Relaxed point defects in Ag3TiTaS6 (P3)

Each is one defect in a periodic cell, named by the atoms that it adds and removes. Nearby atoms may have rearranged, and its site needn't be the most stable one. Unless it was free, the lattice is the bulk crystal's, which may come from another functional.

Cl in place of one S atom (Ag18ClS35Ta6Ti6, charge +1), loosely relaxed in r2SCAN+rVV10:
66
Lattice="9.5412 5.5086 0 0 11.0172 0 0 0 13.0734" pbc="T T T"
S 5.413 5.467 0
Ta 6.388 7.406 0.924
Ta 0.009 7.392 1.008
Ta 3.281 12.862 0.967
Ti 9.464 9.345 1.185
Ti 3.189 9.203 1.304
Ti 6.348 14.664 1.389
Cl 1.163 2.027 2.611
S 0.732 5.5 2.64
S 7.143 5.541 2.577
S 4.478 7.651 2.638
S 7.606 8.814 2.641
S 1.166 8.883 2.63
S 4.326 3.335 2.698
S 3.814 11.094 2.695
S 7.606 13.073 2.677
Ag 5.523 9.582 4.041
Ag 2.41 4.243 4.095
Ag 5.002 5.558 4.069
Ag 2.438 7.135 4.097
Ag 8.079 10.93 4.125
Ag 5.55 12.461 4.117
Ag 8.629 15.057 4.073
Ag 1.721 10.773 4.234
Ag 8.445 6.902 4.271
S 1.954 3.532 6.379
S 5.187 9.086 6.423
S 8.366 14.59 6.442
S 5.41 5.444 6.468
S 2.099 7.47 6.476
S 8.606 10.959 6.505
S 5.282 12.963 6.487
S 8.482 7.412 6.594
S 2.192 10.983 6.569
Ta 3.178 1.889 7.49
Ta 6.31 7.346 7.494
Ta 9.533 12.86 7.491
Ti 3.207 9.181 7.926
Ti 6.386 14.687 7.923
Ti 0.036 3.667 7.964
S 4.35 3.385 9.176
S 7.047 5.549 9.219
S 0.74 5.566 9.217
S 4.462 7.591 9.217
S 1.202 8.845 9.206
S 7.536 8.857 9.193
S 3.894 11.08 9.198
S 7.664 13.144 9.229
S 1.315 2.131 9.256
Ag 5.552 12.515 10.549
Ag 2.374 6.981 10.649
Ag 8.74 6.983 10.568
Ag 5.468 9.598 10.583
Ag 1.707 10.948 10.642
Ag 8.032 10.944 10.557
Ag 8.69 15.105 10.634
Ag 2.33 4.08 10.681
Ag 4.887 5.455 10.705
S 5.277 12.986 12.943
S 2.026 3.571 13.041
S 2.091 7.448 13.023
S 8.477 7.482 12.951
S 5.193 9.127 12.957
S 2.257 10.994 13.019
S 8.538 11.023 12.966
S 8.349 14.559 12.984
